Relaxed structures from a DFT study of these cases:
- 1,3-diisopropylimidazol-2-ylidene adsorbed on methylated amorphous SiO2 (a model of SiOCH), with 2.8 Si-CH3 and 1.4 OH per nm²
- the reaction O-H* + IiPr → O* and (IiPr·H)* (IiPr = 1,3-diisopropylimidazol-2-ylidene) on methylated amorphous SiO2 (a model of SiOCH), with 2.8 Si-CH3 and 1.4 OH per nm²

They can include metastable forms and reference structures, such as a clean host or a free molecule. Learned potentials proposed many of the starting structures, and made any amorphous part.

A slab (C13H36N2O56Si29), relaxed in r2SCAN+rVV10 with the first 34 atoms held:
136
Lattice="12.0481 0 0 -0.1842 12.0409 0 0 0 35" pbc="T T F"
H 6.495 8.504 6
H 1.397 2.37 6.221
H 5.891 4.253 6.189
H 11.44 11.547 6.236
O 0.269 11.59 6.618
O 0.771 2.226 6.933
O 8.161 3.645 7.092
H 10.634 4.226 7.212
Si 6.606 3.958 7.436
Si 6.571 8.685 7.449
Si 0.771 0.764 7.654
O 7.192 10.182 7.744
H 2.94 4.14 7.884
Si 9.444 3.98 8.027
O 5.941 2.668 8.148
O 7.549 7.546 8.092
O 5.076 8.57 8.086
O 2.237 0.405 8.21
O 6.488 5.182 8.481
O 9.145 0.083 8.704
O 11.695 0.874 8.784
O 9.067 5.368 8.81
O 3.884 10.753 8.875
O 9.703 2.679 8.951
Si 7.654 6.183 8.968
Si 7.948 10.878 9
Si 3.326 0.06 9.346
Si 10.2 1.178 9.301
Si 4.285 9.267 9.312
O 8.806 9.659 9.647
O 2.968 8.441 9.835
O 6.863 11.426 10.101
O 5.329 9.28 10.562
O 2.308 11.819 10.685
Si 3.016 4.299 9.332
O 3.014 5.893 9.477
O 4.474 1.164 9.665
Si 5.372 2.515 9.675
O 4.382 3.743 9.993
O 1.801 3.608 10.155
O 7.289 6.469 10.511
Si 2.846 7.026 10.584
O 6.529 2.637 10.83
O 10.322 1.075 10.899
Si 9.202 9.477 11.212
O 1.405 6.795 11.297
O 11.713 3.251 11.525
O 10.684 10.006 11.471
O 4.124 7.04 11.598
Si 1.275 3.313 11.659
O 9.011 7.961 11.716
Si 7.098 11.467 11.715
Si 10.47 2.301 11.949
O 9.05 3.148 11.875
Si 7.662 7.095 11.944
Si 4.965 8.408 11.919
O 7.938 0.845 12.04
Si 7.592 2.408 12.044
Si 1.99 0.296 12.124
O 8.167 10.338 12.096
O 1.957 1.933 12.215
O 0.311 11.823 12.302
O 6.4 7.968 12.522
O 1.655 4.571 12.656
Si 1.141 6.125 12.755
Si 11.429 10.602 12.779
O 5.871 11.286 12.759
O 3.977 9.267 12.866
O 7.971 5.956 13.021
O 0.315 9.351 13.238
O 2.729 11.642 13.269
O 10.786 1.793 13.419
O 11.68 6.152 13.356
O 7.109 2.73 13.564
H 9.248 3.893 13.74
O 1.927 7.153 13.762
H 3.92 2.275 13.92
H 3.912 4.046 13.929
Si 3.354 10.3 13.949
O 10.421 11.212 13.877
Si 1.134 8.486 14.325
Si 5.979 11.249 14.423
Si 10.436 0.683 14.594
C 4.016 3.157 14.552
O 9.204 4.314 14.61
Si 8.493 5.78 14.552
H 7.055 9.095 14.687
H 8.271 10.37 14.733
O 8.819 0.93 14.78
Si 7.478 1.809 14.909
Si 11.26 6.525 14.922
O 9.671 6.858 14.925
O 2.269 9.502 14.874
O 6.266 0.72 14.982
H 5.016 3.162 14.981
C 7.266 10.102 15.05
O 4.523 10.741 14.952
H 1.969 3.264 15.209
H 6.239 5.401 15.423
O 0.044 7.889 15.368
C 2.966 3.181 15.647
H 11.448 4.199 15.728
C 7.089 6.021 15.716
H 6.769 7.065 15.684
O 11.297 0.848 15.871
H 0.846 1.194 16.049
C 11.754 5.183 16.082
H 3.156 5.274 16.093
H 7.235 10.092 16.143
H 0.789 5.205 16.209
N 2.944 1.9 16.381
C 1.885 1.089 16.462
C 7.45 2.724 16.511
H 6.616 3.418 16.618
C 3.208 4.323 16.625
H 8.376 3.275 16.656
H 7.36 5.785 16.746
H 0.553 10.786 16.672
C 3.984 1.365 17.108
H 4.956 1.82 17.146
H 4.205 4.244 17.066
H 11.309 5.343 17.067
N 2.232 0.044 17.222
H 7.379 1.97 17.3
H 2.473 4.326 17.43
H 2.613 9.477 17.378
C 3.534 0.199 17.639
C 1.094 11.011 17.593
C 1.839 9.784 18.081
H 11.763 0.325 18.176
H 1.127 8.965 18.176
H 3.86 11.504 18.231
C 0.102 11.548 18.613
H 11.454 10.754 18.885
H 2.285 9.954 19.064
H 0.619 11.878 19.518

A slab (C13H36N2O56Si29), relaxed in r2SCAN+rVV10 with the first 34 atoms held:
136
Lattice="12.0481 0 0 -0.1842 12.0409 0 0 0 35" pbc="T T F"
H 6.495 8.504 6
H 1.397 2.37 6.221
H 5.891 4.253 6.189
H 11.44 11.547 6.236
O 0.269 11.59 6.618
O 0.771 2.226 6.933
O 8.161 3.645 7.092
H 10.634 4.226 7.212
Si 6.606 3.958 7.436
Si 6.571 8.685 7.449
Si 0.771 0.764 7.654
O 7.192 10.182 7.744
H 2.94 4.14 7.884
Si 9.444 3.98 8.027
O 5.941 2.668 8.148
O 7.549 7.546 8.092
O 5.076 8.57 8.086
O 2.237 0.405 8.21
O 6.488 5.182 8.481
O 9.145 0.083 8.704
O 11.695 0.874 8.784
O 9.067 5.368 8.81
O 3.884 10.753 8.875
O 9.703 2.679 8.951
Si 7.654 6.183 8.968
Si 7.948 10.878 9
Si 3.326 0.06 9.346
Si 10.2 1.178 9.301
Si 4.285 9.267 9.312
O 8.806 9.659 9.647
O 2.968 8.441 9.835
O 6.863 11.426 10.101
O 5.329 9.28 10.562
O 2.308 11.819 10.685
Si 3.016 4.299 9.332
O 3.014 5.894 9.477
O 4.474 1.164 9.665
Si 5.372 2.515 9.675
O 4.382 3.743 9.993
O 1.8 3.609 10.156
O 7.289 6.47 10.511
Si 2.846 7.027 10.585
O 6.529 2.638 10.83
O 10.322 1.074 10.899
Si 9.202 9.477 11.212
O 1.406 6.795 11.299
O 11.713 3.249 11.527
O 10.685 10.005 11.468
O 4.125 7.04 11.598
Si 1.275 3.313 11.66
O 9.011 7.961 11.717
Si 7.098 11.466 11.715
O 9.051 3.148 11.876
Si 7.662 7.095 11.944
Si 4.965 8.409 11.919
O 7.937 0.845 12.04
Si 10.47 2.299 11.951
Si 7.592 2.409 12.044
Si 1.99 0.297 12.123
O 8.168 10.339 12.095
O 1.959 1.934 12.215
O 0.31 11.825 12.3
O 6.4 7.969 12.522
O 1.654 4.571 12.657
Si 1.14 6.125 12.757
Si 11.431 10.602 12.775
O 5.872 11.284 12.76
O 3.976 9.268 12.865
O 7.97 5.955 13.021
O 0.32 9.352 13.231
O 2.729 11.643 13.269
O 10.785 1.79 13.421
O 11.679 6.152 13.357
O 7.11 2.731 13.564
H 9.253 3.893 13.742
O 1.926 7.153 13.764
H 3.913 2.272 13.925
H 3.908 4.042 13.942
Si 3.354 10.302 13.948
O 10.422 11.208 13.874
Si 1.135 8.489 14.323
Si 5.98 11.248 14.423
Si 10.436 0.678 14.594
C 4.011 3.15 14.56
O 9.209 4.316 14.61
Si 8.492 5.78 14.551
H 7.053 9.094 14.696
H 8.272 10.367 14.727
O 8.818 0.927 14.779
Si 7.479 1.808 14.908
Si 11.258 6.532 14.922
O 9.668 6.862 14.922
O 2.27 9.504 14.874
O 6.266 0.719 14.981
H 5.012 3.151 14.988
O 4.524 10.74 14.951
C 7.268 10.102 15.051
H 1.965 3.254 15.22
H 6.24 5.395 15.421
O 0.04 7.897 15.364
C 2.963 3.171 15.657
C 7.088 6.015 15.716
H 6.767 7.059 15.688
H 11.433 4.214 15.762
O 11.296 0.838 15.871
H 0.849 1.179 16.05
C 11.754 5.202 16.093
H 3.154 5.263 16.106
H 7.243 10.099 16.144
H 0.791 5.213 16.203
N 2.943 1.888 16.388
C 1.886 1.074 16.465
C 7.449 2.722 16.51
H 6.615 3.415 16.616
C 3.205 4.311 16.637
H 8.376 3.272 16.658
H 7.36 5.775 16.745
H 0.555 10.772 16.674
C 3.983 1.355 17.116
H 4.202 4.231 17.078
H 11.327 5.386 17.082
N 2.234 0.029 17.225
H 4.954 1.812 17.156
H 7.376 1.967 17.298
H 2.469 4.314 17.441
H 2.615 9.462 17.373
C 3.535 0.188 17.645
C 1.097 10.995 17.595
C 1.843 9.767 18.079
H 11.772 0.313 18.185
H 1.131 8.948 18.174
H 3.861 11.493 18.239
C 0.107 11.531 18.618
H 11.455 10.738 18.885
H 2.292 9.935 19.061
H 0.626 11.855 19.524

A slab (C13H36N2O56Si29), relaxed in r2SCAN+rVV10 with the first 34 atoms held:
136
Lattice="12.0481 0 0 -0.1842 12.0409 0 0 0 35" pbc="T T F"
H 6.495 8.504 6
H 1.397 2.37 6.221
H 5.891 4.253 6.189
H 11.44 11.547 6.236
O 0.269 11.59 6.618
O 0.771 2.226 6.933
O 8.161 3.645 7.092
H 10.634 4.226 7.212
Si 6.606 3.958 7.436
Si 6.571 8.685 7.449
Si 0.771 0.764 7.654
O 7.192 10.182 7.744
H 2.94 4.14 7.884
Si 9.444 3.98 8.027
O 5.941 2.668 8.148
O 7.549 7.546 8.092
O 5.076 8.57 8.086
O 2.237 0.405 8.21
O 6.488 5.182 8.481
O 9.145 0.083 8.704
O 11.695 0.874 8.784
O 9.067 5.368 8.81
O 3.884 10.753 8.875
O 9.703 2.679 8.951
Si 7.654 6.183 8.968
Si 7.948 10.878 9
Si 3.326 0.06 9.346
Si 10.2 1.178 9.301
Si 4.285 9.267 9.312
O 8.806 9.659 9.647
O 2.968 8.441 9.835
O 6.863 11.426 10.101
O 5.329 9.28 10.562
O 2.308 11.819 10.685
Si 3.008 4.297 9.33
O 3.014 5.893 9.463
O 4.475 1.163 9.665
Si 5.367 2.518 9.67
O 4.373 3.741 9.99
O 1.789 3.61 10.154
O 7.306 6.469 10.516
Si 2.851 7.021 10.575
O 6.536 2.654 10.806
O 10.32 1.081 10.903
Si 9.205 9.493 11.215
O 1.409 6.786 11.285
O 10.68 10.041 11.485
O 11.723 3.236 11.559
O 4.134 7.031 11.583
Si 1.289 3.308 11.668
O 9.022 7.976 11.721
Si 7.094 11.474 11.712
O 9.047 3.15 11.893
Si 7.679 7.1 11.948
Si 4.972 8.397 11.913
O 7.918 0.859 12.031
Si 10.466 2.298 11.966
Si 7.577 2.424 12.035
Si 2.003 0.296 12.128
O 8.168 10.352 12.098
O 1.985 1.93 12.208
O 0.319 11.837 12.338
O 6.409 7.965 12.52
O 1.682 4.568 12.651
Si 1.157 6.116 12.745
Si 11.418 10.626 12.802
O 5.865 11.28 12.751
O 3.981 9.247 12.866
O 8.007 5.971 13.031
O 11.696 6.132 13.35
O 0.282 9.362 13.271
O 2.742 11.624 13.266
O 10.76 1.789 13.444
O 7.042 2.758 13.533
H 9.238 3.873 13.746
O 1.931 7.166 13.736
Si 3.356 10.279 13.946
O 10.409 11.231 13.907
Si 1.134 8.482 14.32
Si 5.966 11.264 14.41
Si 10.34 0.701 14.611
O 9.186 4.286 14.619
Si 8.51 5.768 14.565
O 8.717 0.945 14.723
H 7.043 9.128 14.741
H 8.271 10.394 14.716
H 1.629 1.458 14.888
Si 7.387 1.843 14.884
Si 11.301 6.48 14.925
O 2.267 9.496 14.876
O 4.528 10.715 14.95
O 6.176 0.745 14.955
O 9.712 6.812 14.966
C 7.27 10.147 15.061
H 2.579 2.918 15.162
H 6.236 5.461 15.415
O 0.066 7.857 15.372
C 2.094 2.075 15.656
H 11.458 4.162 15.75
C 7.106 6.043 15.722
H 6.827 7.099 15.703
H 3.938 0.978 15.787
O 11.087 0.876 15.957
H 0.887 5.092 16.078
C 11.843 5.135 16.058
H 7.255 10.177 16.154
H 1.294 2.448 16.296
C 3.135 1.31 16.447
H 0.383 0.297 16.514
C 7.332 2.749 16.484
H 6.487 3.433 16.552
H 8.252 3.297 16.666
H 7.361 5.781 16.749
H 11.28 9.811 16.811
N 2.549 0.076 17.018
C 1.069 11.791 16.997
H 11.503 5.328 17.079
H 4.158 3.056 17.152
H 7.218 1.995 17.267
C 3.718 2.152 17.573
N 0.935 10.628 17.648
C 3.069 11.146 17.693
C 11.666 9.965 17.822
H 4.138 11.181 17.793
H 0.46 7.969 17.945
H 10.583 11.823 18.022
H 4.5 1.622 18.118
C 2.17 10.209 18.09
H 2.933 2.443 18.275
H 10.858 8.132 18.533
C 11.832 8.62 18.499
H 2.315 9.284 18.616
C 10.729 10.896 18.578
H 9.759 10.408 18.691
H 0.138 8.732 19.527
H 11.124 11.111 19.574

A slab (C13H36N2O56Si29), relaxed in r2SCAN+rVV10 with the first 34 atoms held:
136
Lattice="12.0481 0 0 -0.1842 12.0409 0 0 0 35" pbc="T T F"
H 6.495 8.504 6
H 1.397 2.37 6.221
H 5.891 4.253 6.189
H 11.44 11.547 6.236
O 0.269 11.59 6.618
O 0.771 2.226 6.933
O 8.161 3.645 7.092
H 10.634 4.226 7.212
Si 6.606 3.958 7.436
Si 6.571 8.685 7.449
Si 0.771 0.764 7.654
O 7.192 10.182 7.744
H 2.94 4.14 7.884
Si 9.444 3.98 8.027
O 5.941 2.668 8.148
O 7.549 7.546 8.092
O 5.076 8.57 8.086
O 2.237 0.405 8.21
O 6.488 5.182 8.481
O 9.145 0.083 8.704
O 11.695 0.874 8.784
O 9.067 5.368 8.81
O 3.884 10.753 8.875
O 9.703 2.679 8.951
Si 7.654 6.183 8.968
Si 7.948 10.878 9
Si 3.326 0.06 9.346
Si 10.2 1.178 9.301
Si 4.285 9.267 9.312
O 8.806 9.659 9.647
O 2.968 8.441 9.835
O 6.863 11.426 10.101
O 5.329 9.28 10.562
O 2.308 11.819 10.685
Si 2.977 4.31 9.344
O 2.882 5.894 9.551
O 4.457 1.177 9.655
Si 5.34 2.53 9.657
O 4.369 3.773 9.973
O 1.787 3.577 10.167
O 7.215 6.52 10.465
Si 2.821 7.055 10.647
O 6.507 2.62 10.796
O 10.3 1.085 10.905
Si 9.201 9.443 11.229
O 11.679 3.28 11.499
O 1.433 6.938 11.473
O 4.151 7.025 11.589
O 10.687 9.91 11.609
Si 1.249 3.341 11.679
O 8.968 7.921 11.724
Si 7.1 11.461 11.709
Si 10.43 2.355 11.897
O 8.992 3.157 11.856
Si 7.613 7.056 11.916
Si 4.972 8.403 11.911
Si 7.536 2.404 12.022
Si 1.95 0.299 12.118
O 7.928 0.846 12.072
O 8.178 10.341 12.094
O 1.902 1.941 12.226
O 0.247 11.847 12.282
O 6.399 7.957 12.545
O 1.577 4.618 12.662
O 5.863 11.27 12.727
O 7.831 5.759 12.835
Si 1.012 6.166 12.848
O 3.975 9.272 12.813
Si 11.428 10.619 12.873
O 11.459 6.067 13.166
O 2.678 11.622 13.25
O 10.715 1.896 13.412
O 6.971 2.739 13.508
O 0.336 9.572 13.591
H 9.232 3.736 13.738
Si 3.314 10.271 13.909
O 10.338 11.314 13.895
O 1.603 7.08 14.069
Si 8.198 5.541 14.4
Si 5.939 11.246 14.384
Si 10.279 0.766 14.482
O 8.97 4.109 14.591
Si 10.92 6.471 14.684
Si 0.955 8.508 14.749
H 7.079 9.115 14.726
O 9.304 6.654 14.79
H 8.259 10.418 14.782
O 6.209 0.716 14.937
O 8.748 1.098 14.871
Si 7.316 1.892 14.896
O 2.361 9.418 14.855
O 4.503 10.728 14.899
H 5.914 5.046 15.095
H 6.287 6.766 15.149
O 11.437 7.936 15.054
C 7.245 10.14 15.064
C 6.672 5.772 15.393
H 11.363 4.185 15.511
O 11.226 0.875 15.803
H 3.248 7.31 15.822
C 11.547 5.194 15.882
H 0.575 5.32 16.023
H 11.242 1.729 16.239
H 7.159 10.16 16.154
H 11.029 9.845 16.348
C 7.094 2.76 16.507
H 6.829 5.712 16.469
H 6.101 3.204 16.587
H 7.846 3.513 16.723
C 1.114 8.416 16.738
H 11.063 5.298 16.857
H 4.449 5.451 16.891
C 3.367 7.299 16.905
H 5.444 7.863 16.887
H 4.329 9.233 16.92
H 2.71 5.244 17.125
H 9.787 7.848 17.061
H 7.156 1.978 17.269
C 4.506 8.228 17.303
C 3.569 5.867 17.377
N 2.105 7.834 17.448
C 11.018 9.594 17.408
H 8.897 9.299 17.516
C 9.805 8.726 17.704
N 0.214 8.834 17.659
H 10.16 11.476 17.947
H -0.13 11.462 18.035
C 11.022 10.874 18.231
H 4.613 8.267 18.391
H 3.731 5.816 18.456
C 1.825 7.874 18.797
H 9.798 8.411 18.752
C 0.637 8.507 18.928
H 10.954 10.663 19.301
H 2.481 7.454 19.537
H 0.071 8.755 19.807

A slab (C13H36N2O56Si29), relaxed in r2SCAN+rVV10 with the first 34 atoms held:
136
Lattice="12.0481 0 0 -0.1842 12.0409 0 0 0 35" pbc="T T F"
H 6.495 8.504 6
H 1.397 2.37 6.221
H 5.891 4.253 6.189
H 11.44 11.547 6.236
O 0.269 11.59 6.618
O 0.771 2.226 6.933
O 8.161 3.645 7.092
H 10.634 4.226 7.212
Si 6.606 3.958 7.436
Si 6.571 8.685 7.449
Si 0.771 0.764 7.654
O 7.192 10.182 7.744
H 2.94 4.14 7.884
Si 9.444 3.98 8.027
O 5.941 2.668 8.148
O 7.549 7.546 8.092
O 5.076 8.57 8.086
O 2.237 0.405 8.21
O 6.488 5.182 8.481
O 9.145 0.083 8.704
O 11.695 0.874 8.784
O 9.067 5.368 8.81
O 3.884 10.753 8.875
O 9.703 2.679 8.951
Si 7.654 6.183 8.968
Si 7.948 10.878 9
Si 3.326 0.06 9.346
Si 10.2 1.178 9.301
Si 4.285 9.267 9.312
O 8.806 9.659 9.647
O 2.968 8.441 9.835
O 6.863 11.426 10.101
O 5.329 9.28 10.562
O 2.308 11.819 10.685
Si 3.015 4.295 9.329
O 3.023 5.892 9.457
O 4.474 1.163 9.664
Si 5.369 2.515 9.672
O 4.38 3.742 9.992
O 1.798 3.606 10.151
O 7.3 6.465 10.515
Si 2.851 7.019 10.568
O 6.532 2.637 10.814
O 10.316 1.083 10.902
Si 9.195 9.487 11.218
O 1.403 6.782 11.264
O 11.715 3.249 11.526
O 10.664 10.038 11.509
O 4.129 7.028 11.581
Si 1.279 3.308 11.659
O 9.014 7.969 11.719
Si 7.089 11.472 11.713
Si 10.462 2.312 11.95
O 9.036 3.153 11.886
Si 7.671 7.094 11.948
Si 4.966 8.396 11.912
O 7.927 0.85 12.046
Si 7.575 2.413 12.044
Si 1.99 0.291 12.126
O 8.151 10.339 12.1
O 1.965 1.928 12.211
O 0.307 11.83 12.319
O 6.4 7.959 12.52
O 1.666 4.569 12.645
Si 1.143 6.119 12.725
O 5.857 11.287 12.749
Si 11.408 10.633 12.818
O 3.968 9.247 12.857
O 7.998 5.966 13.033
O 11.678 6.146 13.318
O 0.267 9.369 13.297
O 2.723 11.619 13.269
O 10.771 1.819 13.426
O 7.045 2.742 13.545
O 1.923 7.165 13.716
H 9.227 3.864 13.753
Si 3.351 10.276 13.945
O 10.422 11.263 13.931
Si 1.128 8.472 14.323
Si 5.971 11.251 14.409
H 3.368 1.848 14.486
Si 10.39 0.747 14.62
O 9.16 4.273 14.627
Si 8.497 5.762 14.567
H 7.094 9.121 14.674
H 8.283 10.421 14.735
O 8.768 0.987 14.774
H 3.25 3.583 14.796
Si 7.408 1.841 14.903
Si 11.296 6.465 14.904
O 2.269 9.48 14.881
O 4.531 10.705 14.939
O 6.22 0.721 14.975
O 9.708 6.797 14.965
C 7.281 10.13 15.042
C 3.443 2.612 15.257
H 6.226 5.456 15.42
O 0.076 7.823 15.376
H 4.465 2.609 15.638
H 11.414 4.128 15.702
C 7.095 6.044 15.723
H 6.813 7.099 15.695
O 11.199 0.964 15.924
H 0.9 5.004 15.883
H 1.419 2.452 15.99
C 11.862 5.083 15.979
H 7.238 10.116 16.134
C 2.441 2.377 16.373
H 11.447 10.345 16.411
C 7.305 2.753 16.501
H 6.444 3.419 16.562
H 0.436 0.453 16.655
H 8.208 3.325 16.695
H 7.35 5.79 16.752
N 2.535 0.993 16.879
C 1.474 0.193 17.037
H 11.64 5.28 17.031
H 2.596 4.368 17.183
C 3.667 0.363 17.343
H 4.647 0.797 17.254
H 7.206 1.997 17.285
H 1.333 9.087 17.391
C 2.641 3.339 17.538
C 11.516 10.136 17.478
N 1.729 11.1 17.595
H 10.951 9.226 17.677
C 3.091 11.184 17.79
C 0.897 9.928 17.936
H 3.622 3.185 17.993
H 11.048 10.969 18.006
H 3.668 10.362 18.172
H 1.873 3.201 18.3
C 0.982 9.667 19.434
H 0.41 8.772 19.677
H 2.009 9.514 19.767
H 0.559 10.507 19.989

A slab (C13H36N2O56Si29), relaxed in r2SCAN+rVV10 with the first 34 atoms held:
136
Lattice="12.0481 0 0 -0.1842 12.0409 0 0 0 35" pbc="T T F"
H 6.495 8.504 6
H 1.397 2.37 6.221
H 5.891 4.253 6.189
H 11.44 11.547 6.236
O 0.269 11.59 6.618
O 0.771 2.226 6.933
O 8.161 3.645 7.092
H 10.634 4.226 7.212
Si 6.606 3.958 7.436
Si 6.571 8.685 7.449
Si 0.771 0.764 7.654
O 7.192 10.182 7.744
H 2.94 4.14 7.884
Si 9.444 3.98 8.027
O 5.941 2.668 8.148
O 7.549 7.546 8.092
O 5.076 8.57 8.086
O 2.237 0.405 8.21
O 6.488 5.182 8.481
O 9.145 0.083 8.704
O 11.695 0.874 8.784
O 9.067 5.368 8.81
O 3.884 10.753 8.875
O 9.703 2.679 8.951
Si 7.654 6.183 8.968
Si 7.948 10.878 9
Si 3.326 0.06 9.346
Si 10.2 1.178 9.301
Si 4.285 9.267 9.312
O 8.806 9.659 9.647
O 2.968 8.441 9.835
O 6.863 11.426 10.101
O 5.329 9.28 10.562
O 2.308 11.819 10.685
Si 2.971 4.303 9.344
O 2.882 5.889 9.536
O 4.455 1.175 9.651
Si 5.335 2.528 9.653
O 4.364 3.768 9.973
O 1.783 3.566 10.168
O 7.242 6.5 10.479
Si 2.841 7.048 10.634
O 6.501 2.606 10.787
O 10.33 1.109 10.907
Si 9.217 9.452 11.228
O 11.657 3.341 11.507
O 1.462 6.934 11.469
O 4.184 7.006 11.56
O 10.688 9.95 11.636
Si 1.232 3.347 11.68
O 9 7.926 11.709
Si 7.1 11.449 11.713
Si 10.415 2.394 11.889
O 8.958 3.164 11.859
Si 7.646 7.064 11.92
Si 4.993 8.385 11.898
Si 7.514 2.385 12.021
Si 1.994 0.275 12.146
O 7.936 0.835 12.062
O 8.176 10.328 12.092
O 1.805 1.907 12.22
O 6.423 7.961 12.536
O 0.402 11.627 12.501
O 1.628 4.611 12.658
O 5.88 11.246 12.749
O 3.992 9.248 12.793
O 7.882 5.813 12.889
Si 1.098 6.178 12.866
Si 11.366 10.541 12.999
O 11.553 6.074 13.205
O 2.898 11.733 13.196
O 10.701 1.93 13.399
O 6.908 2.696 13.492
H 9.11 3.723 13.743
Si 3.346 10.3 13.84
O -0.131 9.316 13.864
O 10.279 11.37 13.914
O 1.722 7.121 14.047
Si 5.948 11.199 14.407
Si 10.252 0.826 14.49
Si 8.239 5.583 14.454
O 8.86 4.077 14.608
O 2.174 9.568 14.594
H 7.15 9.101 14.74
Si 11.045 6.212 14.772
Si 0.937 8.447 14.827
H 8.287 10.441 14.762
O 8.72 1.145 14.886
Si 7.259 1.886 14.901
O 9.455 6.571 14.859
O 4.521 10.617 14.909
O 6.191 0.669 14.963
H 11.436 3.79 15.013
C 7.292 10.13 15.074
H 5.932 5.26 15.16
H 6.432 6.946 15.265
C 6.746 5.919 15.468
O 11.755 7.463 15.466
C 11.532 4.655 15.671
O 11.228 0.983 15.783
H 3.553 8.152 15.878
H 0.53 4.742 15.978
H 11.366 1.886 16.084
H 7.241 10.152 16.167
H 10.851 9.635 16.289
C 6.966 2.783 16.484
H 5.999 3.286 16.477
H 6.91 5.809 16.54
H 10.921 4.491 16.561
H 7.742 3.497 16.741
H 2.621 6.027 16.695
H 4.385 5.973 16.803
C 1.215 8.81 16.757
C 3.563 7.955 16.95
H 5.682 8.211 17.064
C 3.49 6.455 17.196
H 6.922 2.015 17.261
H 10.307 7.482 17.42
C 10.925 9.554 17.373
H 4.773 9.682 17.419
N 2.337 8.587 17.474
C 4.794 8.602 17.561
H 8.99 8.648 17.568
N 0.29 9.222 17.654
H 9.576 11.191 17.66
H 11.266 11.663 17.745
C 10.019 8.432 17.862
C 10.56 10.883 18.017
H 3.424 6.241 18.266
H 4.887 8.372 18.624
C 2.115 8.84 18.811
C 0.831 9.251 18.92
H 10.055 8.355 18.952
H 10.505 10.795 19.105
H 2.877 8.718 19.559
H 0.271 9.573 19.779

A slab (C13H36N2O56Si29), relaxed in r2SCAN+rVV10 with the first 34 atoms held:
136
Lattice="12.0481 0 0 -0.1842 12.0409 0 0 0 35" pbc="T T F"
H 6.495 8.504 6
H 1.397 2.37 6.221
H 5.891 4.253 6.189
H 11.44 11.547 6.236
O 0.269 11.59 6.618
O 0.771 2.226 6.933
O 8.161 3.645 7.092
H 10.634 4.226 7.212
Si 6.606 3.958 7.436
Si 6.571 8.685 7.449
Si 0.771 0.764 7.654
O 7.192 10.182 7.744
H 2.94 4.14 7.884
Si 9.444 3.98 8.027
O 5.941 2.668 8.148
O 7.549 7.546 8.092
O 5.076 8.57 8.086
O 2.237 0.405 8.21
O 6.488 5.182 8.481
O 9.145 0.083 8.704
O 11.695 0.874 8.784
O 9.067 5.368 8.81
O 3.884 10.753 8.875
O 9.703 2.679 8.951
Si 7.654 6.183 8.968
Si 7.948 10.878 9
Si 3.326 0.06 9.346
Si 10.2 1.178 9.301
Si 4.285 9.267 9.312
O 8.806 9.659 9.647
O 2.968 8.441 9.835
O 6.863 11.426 10.101
O 5.329 9.28 10.562
O 2.308 11.819 10.685
Si 3.011 4.294 9.328
O 3.013 5.89 9.456
O 4.473 1.163 9.663
Si 5.365 2.516 9.669
O 4.378 3.744 9.989
O 1.797 3.598 10.148
O 7.308 6.462 10.518
Si 2.85 7.018 10.567
O 6.531 2.64 10.808
O 10.316 1.083 10.902
Si 9.198 9.493 11.218
O 1.403 6.787 11.268
O 11.719 3.248 11.532
O 10.666 10.047 11.51
O 4.134 7.023 11.574
Si 1.286 3.305 11.66
O 9.021 7.975 11.72
Si 7.087 11.474 11.713
Si 10.458 2.319 11.942
O 9.034 3.158 11.869
Si 7.681 7.094 11.949
Si 4.972 8.389 11.908
Si 7.574 2.42 12.035
Si 1.997 0.292 12.131
O 7.918 0.854 12.05
O 8.153 10.344 12.101
O 1.97 1.927 12.213
O 0.316 11.826 12.34
O 6.407 7.955 12.519
O 1.678 4.57 12.636
Si 1.153 6.115 12.726
O 5.852 11.278 12.745
Si 11.403 10.635 12.827
O 3.978 9.236 12.86
O 8.018 5.975 13.041
O 11.691 6.131 13.33
O 0.24 9.363 13.323
O 2.737 11.613 13.265
O 10.746 1.826 13.424
O 7.049 2.762 13.535
O 1.925 7.17 13.714
H 9.23 3.858 13.77
Si 3.354 10.267 13.938
O 10.404 11.268 13.931
Si 1.128 8.469 14.332
Si 5.957 11.263 14.404
Si 10.36 0.755 14.609
O 9.175 4.279 14.638
Si 8.514 5.768 14.575
H 7.095 9.141 14.664
O 8.74 0.993 14.779
H 8.274 10.45 14.765
O 6.186 0.739 14.947
Si 7.378 1.855 14.893
Si 11.317 6.44 14.917
O 2.266 9.484 14.873
O 4.525 10.699 14.946
O 9.731 6.794 14.984
C 7.269 10.148 15.049
H 6.237 5.49 15.427
O 0.089 7.807 15.391
H 11.514 4.089 15.637
C 7.113 6.064 15.73
H 6.846 7.123 15.707
H 3.056 0.314 15.942
O 11.167 0.962 15.919
H 0.914 5.036 16.034
C 11.869 5.055 15.998
H 7.197 10.119 16.14
H 10.524 9.554 16.449
C 7.251 2.768 16.487
H 6.344 3.37 16.547
H -0.111 12.005 16.624
H 1.172 1.764 16.703
H 8.116 3.399 16.67
H 7.363 5.801 16.759
H 2.74 2.56 16.899
C 2.874 0.435 17.012
H 11.507 5.179 17.022
C 2.118 1.734 17.246
C 0.538 11.242 17.164
H 7.206 2.011 17.275
H 4.791 1.258 17.41
N 1.847 11.323 17.424
C 10.728 9.645 17.519
H 4.597 11.551 17.486
N 0.102 10.063 17.623
H 9.965 11.675 17.597
C 4.205 0.401 17.736
H 11.169 7.534 17.757
H 9.487 7.987 17.998
C 2.255 10.167 18.049
H 8.799 10.415 18.033
C 9.841 10.725 18.121
C 10.516 8.297 18.178
C 1.157 9.375 18.178
H 1.921 1.875 18.312
H 3.275 9.991 18.334
H 1.055 8.394 18.601
H 4.067 0.462 18.818
H 10.071 10.859 19.181
H 10.674 8.353 19.258
